Relaxed structures: P6/mmm Li3N(10-10) on Fm-3m Li2S(111)

2 cells of Li3N(10-10) on 2 of Li2S(111), with [0001] along [10-1]; the film is strained by +3.9% and −4.0% in the plane and +0.6% along its normal. The learned potential PET-MAD placed the film on the substrate, for up to three pairs of terminations. DFT then relaxed up to 6 Å on each side of the interface, with the rest of the substrate held and the rest of the film rigid, and the same atoms of each slab alone.

The interface (72 Li, 16 N and 12 S atoms), relaxed in r2SCAN+rVV10:
100
Lattice="4.0021 0 0 0 6.9318 0 0 0 57.6" pbc="T T F"
Li 0.004 0.002 7.153
Li 2.005 3.468 7.153
S 2.005 1.157 7.813
S 0.004 4.623 7.813
Li 0.004 2.313 8.658
Li 2.005 5.779 8.658
Li 2.002 1.155 10.27
Li 0.001 4.621 10.27
S 0.001 2.311 11.097
S 2.002 5.777 11.097
Li 0 0 11.897
Li 2.001 3.466 11.897
Li 0 2.311 13.531
Li 2.001 5.777 13.531
S 0 0 14.348
S 2.001 3.466 14.348
Li 2.001 1.155 15.165
Li 0 4.621 15.165
Li 0 0 16.799
Li 2.001 3.466 16.799
S 2.001 1.155 17.616
S 0 4.621 17.616
Li 0 2.311 18.433
Li 2.001 5.777 18.433
Li 2.001 1.155 20.067
Li 0 4.621 20.067
S 0.004 2.322 20.884
S 2.003 5.766 20.873
Li 0.003 0.004 21.67
Li 2.007 3.459 21.733
Li 0.012 2.387 23.335
Li 2.009 5.724 23.329
S 0.011 0.025 24.059
S 2.016 3.466 24.268
Li 2.008 1.159 24.825
Li 3.999 4.814 25.227
Li 3.791 2.861 26.325
Li 3.892 6.792 26.43
Li 1.9 4.813 27.217
N 3.906 4.867 27.288
N 3.781 1.398 27.575
Li 1.801 1.41 27.677
Li 3.849 3.182 28.428
Li 3.808 6.552 28.477
Li 3.856 1.409 29.589
Li 3.955 4.859 29.575
Li 1.897 3.145 30.6
N 3.901 3.145 30.599
Li 1.886 6.59 30.604
N 3.887 6.589 30.6
Li 3.891 1.401 31.639
Li 3.891 4.867 31.639
Li 3.892 3.134 32.726
Li 3.892 6.6 32.726
Li 1.891 1.402 33.754
N 3.89 1.4 33.757
Li 1.891 4.867 33.754
N 3.89 4.866 33.757
Li 3.891 3.134 34.786
Li 3.891 6.6 34.786
Li 3.892 1.401 35.873
Li 3.892 4.867 35.873
Li 1.891 3.135 36.901
N 3.89 3.133 36.904
Li 1.891 6.601 36.901
N 3.89 6.599 36.904
Li 3.891 1.401 37.933
Li 3.891 4.867 37.933
Li 3.892 3.134 39.02
Li 3.892 6.6 39.02
Li 1.891 1.402 40.048
Li 1.891 4.867 40.048
N 3.89 1.4 40.051
N 3.89 4.866 40.051
Li 3.891 3.134 41.08
Li 3.891 6.6 41.08
Li 3.892 1.401 42.167
Li 3.892 4.867 42.167
Li 1.891 3.135 43.195
N 3.89 3.133 43.198
Li 1.891 6.601 43.195
N 3.89 6.599 43.198
Li 3.891 1.401 44.227
Li 3.891 4.867 44.227
Li 3.892 3.134 45.314
Li 3.892 6.6 45.314
Li 1.89 1.4 46.33
N 3.89 1.399 46.334
Li 1.89 4.866 46.33
N 3.89 4.865 46.334
Li 3.886 3.131 47.361
Li 3.886 6.597 47.361
Li 3.896 1.397 48.441
Li 3.896 4.863 48.441
Li 1.892 3.128 49.485
N 3.891 3.128 49.461
Li 1.892 6.593 49.485
N 3.891 6.594 49.461
Li 3.892 1.393 50.521
Li 3.892 4.859 50.521

The strained slab of P6/mmm Li3N(10-10) alone (48 Li and 16 N atoms), relaxed in r2SCAN+rVV10:
64
Lattice="4.0021 0 0 0 6.9318 0 0 0 38.4" pbc="T T F"
Li 3.89 3.136 7.154
Li 3.89 6.602 7.154
Li 1.888 1.404 8.192
N 3.887 1.406 8.216
Li 1.888 4.87 8.192
N 3.887 4.872 8.216
Li 3.889 3.14 9.235
Li 3.889 6.606 9.235
Li 3.889 1.408 10.319
Li 3.889 4.874 10.319
Li 1.889 3.141 11.348
N 3.889 3.143 11.344
Li 1.889 6.607 11.348
N 3.889 6.609 11.344
Li 3.889 1.411 12.364
Li 3.889 4.877 12.364
Li 3.89 3.143 13.451
Li 3.89 6.609 13.451
Li 1.889 1.411 14.479
N 3.889 1.41 14.482
Li 1.889 4.877 14.479
N 3.889 4.876 14.482
Li 3.889 3.144 15.511
Li 3.889 6.609 15.511
Li 3.89 1.411 16.598
Li 3.89 4.876 16.598
Li 1.889 3.144 17.626
N 3.889 3.143 17.629
Li 1.889 6.61 17.626
N 3.889 6.609 17.629
Li 3.889 1.411 18.657
Li 3.889 4.877 18.657
Li 3.89 3.143 19.744
Li 3.89 6.609 19.744
Li 1.889 1.411 20.773
N 3.889 1.41 20.776
Li 1.889 4.877 20.773
N 3.889 4.876 20.776
Li 3.889 3.144 21.805
Li 3.889 6.609 21.805
Li 3.89 1.411 22.892
Li 3.89 4.876 22.892
Li 1.889 3.144 23.919
N 3.889 3.143 23.923
Li 1.889 6.61 23.919
N 3.889 6.609 23.923
Li 3.889 1.411 24.951
Li 3.889 4.877 24.951
Li 3.89 3.143 26.038
Li 3.89 6.609 26.038
Li 1.888 1.409 27.055
N 3.888 1.408 27.059
Li 1.888 4.875 27.055
N 3.888 4.874 27.059
Li 3.885 3.141 28.085
Li 3.885 6.607 28.085
Li 3.895 1.406 29.166
Li 3.895 4.872 29.166
Li 1.891 3.137 30.21
N 3.889 3.137 30.186
Li 1.891 6.603 30.21
N 3.889 6.603 30.186
Li 3.891 1.403 31.246
Li 3.891 4.868 31.246
